Relaxed surfaces of Li5Nb8O16 (P-3m1)

Miller indices refer to the conventional cell with roughly a = 5.9 Å, c = 10.5 Å. A slab's termination, or an adsorbate's site, needn't be the most stable one. Unless it was free, the lattice is the bulk crystal's, which may come from another functional.

A (0001) slab (10 Li, 16 Nb and 32 O atoms), relaxed in r2SCAN:
58
Lattice="5.8698 0 0 0 10.1668 0 0 0 25.2451" pbc="T T F"
Li 0 0 7.676
O 0 1.614 8.805
O 1.441 4.226 8.836
O 4.429 4.226 8.836
O 0 6.77 8.839
O 2.935 6.797 8.829
O 1.4 9.361 8.801
O 4.47 9.361 8.801
O 2.935 1.69 8.86
Nb 1.506 0.857 10.043
Nb 4.363 0.857 10.043
Nb 0 3.355 9.985
Nb 2.935 3.423 10.003
Nb 1.497 5.946 9.991
Nb 4.373 5.946 9.991
Nb 0 8.418 10.03
Nb 2.935 8.497 9.997
O 0 1.685 11.335
O 1.452 4.239 11.317
O 4.418 4.239 11.317
O 0 6.751 11.332
O 2.935 6.794 11.325
O 1.46 9.318 11.332
O 4.41 9.318 11.332
O 2.935 1.717 11.357
Li 1.467 2.542 12.623
Li 4.402 2.542 12.623
Li 0 5.091 12.585
Li 2.935 5.087 12.612
Li 1.467 7.625 12.623
Li 4.402 7.625 12.623
Li 0 10.163 12.633
Li 2.935 10.159 12.66
O 1.483 0.844 13.928
O 4.387 0.844 13.928
O 0 3.366 13.888
O 2.935 3.398 13.91
O 1.475 5.932 13.913
O 4.395 5.932 13.913
O 0 8.457 13.92
O 2.935 8.5 13.913
Nb 0 1.661 15.242
Nb 1.429 4.226 15.202
Nb 4.441 4.226 15.202
Nb 0 6.753 15.248
Nb 2.935 6.832 15.216
Nb 2.935 1.729 15.26
Nb 1.438 9.305 15.254
Nb 4.432 9.305 15.254
O 1.494 0.857 16.409
O 4.376 0.857 16.409
O 0 3.393 16.385
O 2.935 3.469 16.44
O 1.535 5.889 16.444
O 4.335 5.889 16.444
O 0 8.453 16.416
O 2.935 8.481 16.406
Li 2.935 5.083 17.569

A (10-10) slab (15 Li, 24 Nb and 48 O atoms, net moment 4.9 μB), relaxed in r2SCAN with the first 41 atoms held:
87
Lattice="5.8698 0 0 0 10.4651 0 0 0 30.8904" pbc="T T F"
O 1.526 1.422 12.427
O 4.344 1.422 12.427
O 1.468 3.933 12.46
O 4.401 3.933 12.46
Nb 1.445 7.834 12.473
Nb 4.425 7.834 12.473
O 2.935 9.043 13.24
Nb 0 2.587 13.308
Nb 2.935 2.631 13.334
O 0 6.497 13.308
O 2.935 6.532 13.306
O 0 8.993 13.308
Li 1.467 5.233 14.155
Li 4.402 5.233 14.155
O 2.935 1.473 15.002
O 0 3.933 15.003
O 2.935 3.968 15.002
Nb 0 7.834 14.976
Nb 2.935 7.879 15.002
O 0 1.422 15.07
Nb 1.49 2.631 15.836
Nb 4.38 2.631 15.836
O 1.466 6.532 15.85
O 4.403 6.532 15.85
O 1.409 9.043 15.883
O 4.461 9.043 15.883
Li 0 0 16.697
Li 0 5.233 16.697
Li 2.935 5.233 16.697
O 1.409 1.422 17.51
O 4.461 1.422 17.51
O 1.466 3.933 17.543
O 4.403 3.933 17.543
Nb 1.49 7.834 17.557
Nb 4.38 7.834 17.557
O 0 9.043 18.323
Nb 0 2.631 18.417
Nb 2.935 2.587 18.391
O 0 6.532 18.39
O 2.935 6.497 18.391
O 2.935 8.993 18.391
Nb 1.465 7.669 7.491
Nb 4.405 7.669 7.491
O 0 8.93 8.033
O 2.935 8.922 8.036
O 2.935 6.405 8.247
O 0 6.421 8.255
Li 1.466 5.115 9.345
Li 4.404 5.115 9.345
O 0 1.532 9.871
Nb 2.935 7.818 9.949
Nb 0 7.856 9.959
O 2.935 3.899 10.091
O 0 3.999 10.065
O 2.935 1.409 10.229
Nb 1.403 2.558 10.692
Nb 4.467 2.558 10.692
O 1.495 9.04 10.749
O 4.375 9.04 10.749
O 1.461 6.533 10.772
O 4.409 6.533 10.772
Li 2.935 0.017 11.725
Li 0 5.167 11.689
Li 2.935 5.168 11.686
Li 1.452 5.294 19.173
Li 4.418 5.294 19.173
O 0 1.495 20.147
O 2.935 3.945 20.062
O 0 3.973 20.074
Nb 2.935 7.82 20.112
Nb 0 7.931 20.126
O 2.935 1.444 20.176
O 1.449 6.52 20.784
O 4.421 6.52 20.784
O 1.522 9.018 20.828
O 4.348 9.018 20.828
Nb 1.464 2.685 20.915
Nb 4.406 2.685 20.915
Li 2.935 10.316 21.166
Li 0 5.405 21.521
Li 2.935 5.369 21.531
O 1.465 4.082 22.619
O 4.405 4.082 22.619
O 1.491 1.55 22.776
O 4.379 1.55 22.776
Nb 0 2.806 23.361
Nb 2.935 2.831 23.38

A (20-21) slab (25 Li, 40 Nb and 80 O atoms, net moment 7.9 μB), relaxed in r2SCAN with the first 46 atoms held:
145
Lattice="5.8698 0 0 2.9349 21.5387 0 0 0 26.9525" pbc="T T F"
O 2.935 3.022 11.613
O 5.87 3.056 11.62
O 4.403 13.791 11.611
O 7.336 13.791 11.611
Nb 1.445 1.56 12.115
Nb 4.425 1.56 12.115
Nb 2.935 12.283 12.117
Nb 5.87 12.32 12.153
Li 5.87 20.339 12.33
Nb 2.935 6.819 12.507
Nb 5.87 6.856 12.543
Nb 4.38 17.579 12.545
Nb 7.36 17.579 12.545
O 1.468 5.348 13.049
O 4.401 5.348 13.049
O 2.935 16.083 13.04
O 5.87 16.117 13.047
O 5.87 10.801 13.501
O 4.461 21.529 13.456
O 7.279 21.529 13.456
Li 2.935 3.885 13.565
Li 5.87 3.885 13.565
O 2.935 10.736 13.555
Li 4.402 14.654 13.565
Li 7.337 14.654 13.565
O 2.935 18.508 13.629
O 5.87 18.573 13.575
O 1.526 7.779 13.674
O 4.344 7.779 13.674
O 1.468 2.422 14.081
O 4.401 2.422 14.081
O 2.935 13.191 14.082
O 5.87 13.225 14.09
Nb 5.87 0.914 14.587
Nb 2.935 0.951 14.623
Nb 4.425 11.73 14.585
Nb 7.315 11.73 14.585
Li 2.935 8.97 14.8
Nb 1.445 6.21 15.015
Nb 4.425 6.21 15.015
Nb 2.935 16.988 14.977
Nb 5.87 17.026 15.013
O 2.935 4.748 15.517
O 5.87 4.714 15.51
O 4.401 15.517 15.519
O 7.338 15.517 15.519
Nb 4.432 18.503 7.636
Nb 7.307 18.503 7.636
Nb 5.87 7.915 7.667
Nb 2.935 7.952 7.71
O 1.474 6.514 8.071
O 4.396 6.514 8.071
O 2.935 17.137 8.106
O 5.87 17.094 8.119
O 2.935 12.073 8.505
O 2.935 19.626 8.463
O 5.87 19.607 8.498
O 1.429 8.995 8.606
O 4.441 8.995 8.606
O 1.41 1.213 8.711
O 4.46 1.213 8.711
Li 2.935 4.921 8.821
Li 5.87 4.982 8.817
O 5.87 11.876 8.799
Li 4.402 15.668 8.857
Li 7.337 15.668 8.857
Li 2.935 21.313 9.193
O 1.486 3.669 9.268
O 4.384 3.669 9.268
O 5.87 14.318 9.3
O 2.935 14.42 9.291
Nb 2.935 2.111 9.604
Nb 5.87 2.282 9.616
Nb 4.339 12.886 9.555
Nb 7.4 12.886 9.555
Li 5.87 10.228 9.975
Nb 1.469 7.41 10.09
Nb 4.401 7.41 10.09
Nb 2.935 18.133 10.086
Nb 5.87 18.114 10.08
O 2.935 5.945 10.566
O 5.87 5.966 10.586
O 4.393 16.682 10.603
O 7.346 16.682 10.603
O 5.87 0.666 10.937
O 4.467 11.391 10.946
O 7.272 11.391 10.946
O 2.935 0.594 11.015
Li 1.491 4.434 11.144
Li 4.378 4.434 11.144
O 2.935 8.366 11.126
O 5.87 8.432 11.096
O 4.42 19.143 11.124
O 7.32 19.143 11.124
Li 2.935 15.162 11.154
Li 5.87 15.168 11.155
O 1.498 10.132 15.944
O 4.372 10.132 15.944
Li 1.464 3.362 15.984
Li 4.406 3.362 15.984
Li 2.935 14.121 15.977
Li 5.87 14.123 15.978
O 2.935 20.882 16.047
O 5.87 20.948 16.014
O 2.935 7.152 16.149
O 5.87 7.091 16.193
O 4.338 17.906 16.195
O 7.402 17.906 16.195
O 5.87 1.81 16.542
O 4.412 12.573 16.549
O 7.327 12.573 16.549
O 2.935 1.83 16.565
Nb 1.469 0.37 17.044
Nb 4.401 0.37 17.044
Nb 2.935 11.126 17.027
Nb 5.87 11.082 17.007
Li 2.935 19.066 17.174
Nb 5.87 5.647 17.61
Nb 2.935 5.657 17.57
Nb 4.465 16.386 17.572
Nb 7.275 16.386 17.572
O 1.468 4.142 17.841
O 4.402 4.142 17.841
O 5.87 14.843 17.834
O 2.935 14.943 17.829
Li 2.935 2.862 18.292
Li 5.87 2.856 18.27
Li 4.407 13.575 18.276
Li 7.332 13.575 18.276
O 2.935 17.391 18.332
O 1.476 6.52 18.523
O 4.394 6.52 18.523
O 4.363 20.334 18.544
O 7.377 20.334 18.544
O 2.935 9.569 18.553
O 5.87 9.556 18.555
O 5.87 17.192 18.624
O 2.935 12.041 19.04
O 5.87 12.026 19.026
O 1.478 1.281 19.055
O 4.392 1.281 19.055
Nb 1.465 10.61 19.427
Nb 4.405 10.61 19.427
Nb 5.87 21.385 19.43
Nb 2.935 21.427 19.47

A (0001) slab (5 Li, 8 Nb and 16 O atoms, net moment 0.6 μB), relaxed in r2SCAN with the first 16 atoms held:
29
Lattice="5.8698 0 0 -2.9349 5.0834 0 0 0 23.8226" pbc="T T F"
Nb 1.49 0.86 10.021
Nb 4.38 0.86 10.021
Nb 0 3.389 9.977
Nb 2.935 3.363 10.021
O 0 1.693 11.323
O -1.468 4.237 11.323
O 1.468 4.237 11.323
O 2.935 1.694 11.358
Li 0 0 12.623
Li 2.935 0 12.623
Li -1.467 2.542 12.623
Li 1.467 2.542 12.623
O 1.466 0.847 13.922
O 4.403 0.847 13.922
O 0 3.389 13.887
O 2.935 3.39 13.922
Li 0 0 7.73
O 0 1.641 8.771
O 2.935 1.694 8.836
O -1.513 4.263 8.771
O 1.513 4.263 8.771
Nb 0 1.71 15.239
Nb -1.454 4.228 15.239
Nb 1.454 4.228 15.239
Nb 2.935 1.694 15.251
O 1.451 0.838 16.39
O 4.419 0.838 16.39
O 0 3.389 16.384
O 2.935 3.408 16.39

A (01-12) slab (15 Li, 24 Nb and 48 O atoms), relaxed in r2SCAN:
87
Lattice="5.8698 0 0 0 14.5905 0 0 0 25.7183" pbc="T T F"
O 4.344 3.037 7.304
O 0.013 10.748 7.404
O 2.845 10.752 7.407
Li 1.427 5.942 7.675
O 4.362 7.952 7.837
O 1.428 7.78 7.908
Nb 1.429 9.616 8.143
Nb 4.364 9.75 8.059
Nb 5.843 3.224 8.548
O 1.434 1.887 8.573
Nb 2.885 3.237 8.573
O 2.861 5.269 8.868
O 5.864 5.265 8.854
Li 3.007 7.32 9.126
Li 5.724 7.327 9.136
O 2.894 9.438 9.587
O 5.834 9.439 9.586
O 1.429 13.045 9.604
O 4.363 13.007 9.562
Nb 2.898 11.598 9.829
Nb 5.829 11.6 9.829
Li 1.422 0.63 9.973
Nb 1.418 4.924 10.431
Nb 4.372 4.904 10.375
O 5.841 3.395 10.489
O 2.89 3.41 10.56
O 4.369 6.989 10.743
O 1.42 7 10.773
Li 1.421 9.07 11.103
Li 4.369 9.083 11.107
O 1.426 11.149 11.335
O 4.366 11.189 11.337
O 2.84 0.148 11.381
O 0.016 0.157 11.37
Nb 4.366 13.318 11.615
Nb 1.425 13.245 11.681
Nb 2.901 6.628 12.264
Nb 5.826 6.585 12.28
O 4.317 5.122 12.439
O 1.473 5.139 12.46
O 5.811 8.735 12.549
O 2.915 8.756 12.551
Li 3.016 3.542 12.859
Li 2.926 10.837 12.859
Li 5.801 10.837 12.859
O 2.915 12.919 13.167
O 5.811 12.94 13.169
O 1.473 1.945 13.258
O 4.317 1.962 13.279
Nb 5.826 0.499 13.438
Nb 2.901 0.456 13.454
Nb 1.425 8.429 14.037
Nb 4.366 8.357 14.103
O 0.016 6.928 14.349
O 2.84 6.936 14.337
O 1.426 10.526 14.384
O 4.366 10.486 14.381
Li 1.421 12.605 14.615
Li 4.369 12.592 14.611
O 1.42 0.085 14.945
O 4.369 0.096 14.975
O 2.89 3.675 15.158
O 5.841 3.689 15.23
Nb 1.418 2.16 15.288
Nb 4.372 2.181 15.343
Li 1.422 6.454 15.746
Nb 2.898 10.077 15.889
Nb 5.829 10.075 15.89
O 1.429 8.629 16.115
O 2.894 12.237 16.131
O 5.834 12.236 16.132
O 4.363 8.667 16.156
Li 5.724 14.348 16.582
Li 3.007 14.355 16.593
O 2.861 1.815 16.85
O 5.864 1.819 16.864
Nb 2.885 3.847 17.145
O 1.434 5.197 17.145
Nb 5.843 3.86 17.171
Nb 1.429 12.059 17.576
Nb 4.364 11.925 17.66
O 1.428 13.895 17.81
O 4.362 13.723 17.882
Li 1.427 1.142 18.043
O 0.013 10.926 18.315
O 2.845 10.923 18.311
O 4.344 4.048 18.414

A (01-12) slab (15 Li, 24 Nb and 48 O atoms), relaxed in r2SCAN:
87
Lattice="5.8698 0 0 0 14.5905 0 0 0 25.7183" pbc="T T F"
O 2.785 10.268 7.009
O 4.344 2.862 7.444
O 5.851 10.757 7.497
Li 1.406 5.838 7.736
O 4.518 7.913 7.862
O 1.486 7.674 7.986
Nb 4.3 9.701 8.005
Nb 1.389 9.516 8.132
Nb 2.882 3.119 8.695
Nb 5.849 3.11 8.669
O 1.433 1.812 8.841
O 2.866 5.167 8.931
O 5.862 5.162 8.923
Li 3.084 7.228 9.088
Li 5.783 7.308 9.229
O 2.902 9.446 9.523
O 4.346 12.982 9.539
O 5.854 9.402 9.634
O 1.426 12.971 9.551
Nb 2.887 11.623 9.832
Nb 5.82 11.552 9.785
Nb 4.371 4.851 10.443
Nb 1.417 4.896 10.504
O 5.866 3.338 10.628
O 2.861 3.354 10.699
O 4.361 6.961 10.739
O 1.408 6.977 10.791
Li 1.371 1.649 10.975
Li 1.392 9.075 11.131
Li 4.4 9.095 11.102
O 1.408 11.162 11.319
O 4.364 11.184 11.318
O 2.845 0.186 11.387
O 5.86 0.197 11.374
Nb 1.413 13.286 11.613
Nb 4.362 13.328 11.598
Nb 2.902 6.641 12.273
Nb 5.807 6.602 12.289
O 4.318 5.129 12.483
O 1.46 5.152 12.555
O 5.814 8.735 12.586
O 2.895 8.756 12.583
Li 3.132 3.542 12.859
Li 2.904 10.837 12.859
Li 5.812 10.837 12.859
O 2.895 12.919 13.135
O 5.814 12.94 13.133
O 1.46 1.932 13.163
O 4.318 1.955 13.235
Nb 2.902 0.443 13.445
Nb 5.807 0.482 13.429
Nb 4.362 8.346 14.12
Nb 1.413 8.389 14.105
O 2.845 6.898 14.331
O 5.86 6.887 14.344
O 1.408 10.513 14.399
O 4.364 10.491 14.4
Li 1.392 12.6 14.588
Li 4.4 12.58 14.616
Li 1.371 5.435 14.743
O 1.408 0.108 14.928
O 4.361 0.123 14.98
O 2.861 3.731 15.019
O 5.866 3.746 15.09
Nb 1.417 2.188 15.214
Nb 4.371 2.233 15.276
Nb 2.887 10.052 15.886
Nb 5.82 10.123 15.933
O 5.854 12.272 16.084
O 1.426 8.704 16.167
O 4.346 8.693 16.179
O 2.902 12.229 16.195
Li 5.783 14.367 16.49
Li 3.084 14.446 16.631
O 2.866 1.917 16.788
O 5.862 1.922 16.796
O 1.433 5.273 16.877
Nb 2.882 3.965 17.024
Nb 5.849 3.974 17.05
Nb 1.389 12.158 17.586
Nb 4.3 11.974 17.713
O 1.486 14.001 17.733
O 4.518 13.762 17.856
Li 1.406 1.246 17.983
O 5.851 10.917 18.221
O 4.344 4.222 18.274
O 2.785 11.406 18.71

A (10-10) slab (15 Li, 24 Nb and 48 O atoms, net moment 3.8 μB), relaxed in r2SCAN:
87
Lattice="5.8698 0 0 0 10.4651 0 0 0 30.0302" pbc="T T F"
Li 1.489 4.947 7.852
O 5.84 1.49 8.182
Nb 2.971 7.922 8.326
O 0.054 3.948 8.44
Nb 5.852 7.969 8.356
O 2.948 1.368 8.523
O 2.861 3.842 8.484
O 1.473 6.59 8.91
Nb 1.389 2.486 9.032
Nb 4.459 2.586 8.992
O 4.42 6.624 9.004
O 1.514 9.123 9.049
O 4.375 9.152 9.092
Li 2.989 5.088 9.989
Li 5.795 5.117 9.988
Li 2.98 0.096 10.09
O 4.314 1.463 10.726
O 1.545 1.422 10.763
O 1.476 3.885 10.82
O 4.381 3.911 10.793
Nb 1.467 7.845 10.794
Nb 4.412 7.858 10.811
Nb 5.861 2.591 11.637
O 0.007 6.511 11.578
O 2.935 6.541 11.591
O 0.013 9.006 11.608
O 2.931 9.059 11.566
Nb 2.93 2.622 11.73
Li 1.456 5.211 12.503
Li 4.405 5.217 12.529
O 2.935 1.474 13.349
O 2.932 3.978 13.345
O 5.866 3.954 13.308
Nb 0.002 7.821 13.312
Nb 2.935 7.873 13.322
O 5.865 1.423 13.372
O 1.474 6.512 14.141
O 4.395 6.512 14.14
Nb 1.456 2.646 14.184
Nb 4.409 2.648 14.183
O 1.429 9.043 14.174
O 4.441 9.043 14.175
Li 5.858 0 15.015
Li 0.002 5.233 15.015
Li 2.928 5.233 15.015
Nb 1.456 7.819 15.847
Nb 4.409 7.817 15.847
O 1.429 1.422 15.856
O 4.441 1.422 15.856
O 1.474 3.953 15.889
O 4.395 3.953 15.89
Nb 0.002 2.644 16.718
Nb 2.935 2.592 16.708
O 2.932 6.488 16.685
O 5.866 6.511 16.722
O 2.935 8.991 16.681
O 5.865 9.042 16.658
Li 4.405 5.248 17.501
Li 1.456 5.254 17.527
Nb 2.93 7.843 18.3
O 0.013 1.459 18.422
O 2.935 3.924 18.439
Nb 5.861 7.874 18.393
O 2.931 1.406 18.464
O 0.007 3.954 18.453
Nb 1.467 2.62 19.236
Nb 4.412 2.607 19.219
O 1.476 6.58 19.21
O 4.381 6.555 19.237
O 1.545 9.043 19.267
O 4.314 9.002 19.304
Li 2.98 10.369 19.94
Li 5.795 5.349 20.043
Li 2.989 5.377 20.042
O 4.375 1.313 20.938
O 1.514 1.342 20.981
O 4.42 3.841 21.026
Nb 4.459 7.879 21.038
Nb 1.389 7.979 20.999
O 1.473 3.875 21.12
O 2.861 6.624 21.546
O 2.948 9.097 21.507
O 0.054 6.517 21.59
Nb 2.971 2.543 21.705
Nb 5.852 2.497 21.674
O 5.84 8.975 21.848
Li 1.489 5.518 22.178
